Relaxed crystal structures

U2Ni3Si6 (Cmmm), relaxed in r2SCAN:
{"group": "Cmmm", "cell": {"a": 3.945, "b": 21.438, "c": 3.993}, "sites": [["U", "4i", 0, 0.1699, 0], ["Ni", "2a", 0, 0, 0], ["Ni", "4j", 0, 0.3868, 0.5], ["Si", "4i", 0, 0.4407, 0], ["Si", "4j", 0, 0.0584, 0.5], ["Si", "4j", 0, 0.2809, 0.5]]}

WNiSi (Cmcm), relaxed in PBE:
{"group": "Cmcm", "cell": {"a": 4.729, "b": 8.105, "c": 7.774}, "sites": [["W", "8f", 0, 0.3299, 0.0615], ["Si", "4a", 0, 0, 0], ["Si", "4c", 0, 0.8116, 0.25], ["Ni", "8g", 0.25, 0.0719, 0.25]]}

WNiSi (Imma), relaxed in r2SCAN:
{"group": "Imma", "cell": {"a": 4.783, "b": 4.689, "c": 6.49}, "sites": [["W", "4e", 0, 0.25, 0.622], ["Ni", "4a", 0, 0, 0], ["Si", "4c", 0.25, 0.25, 0.25]]}
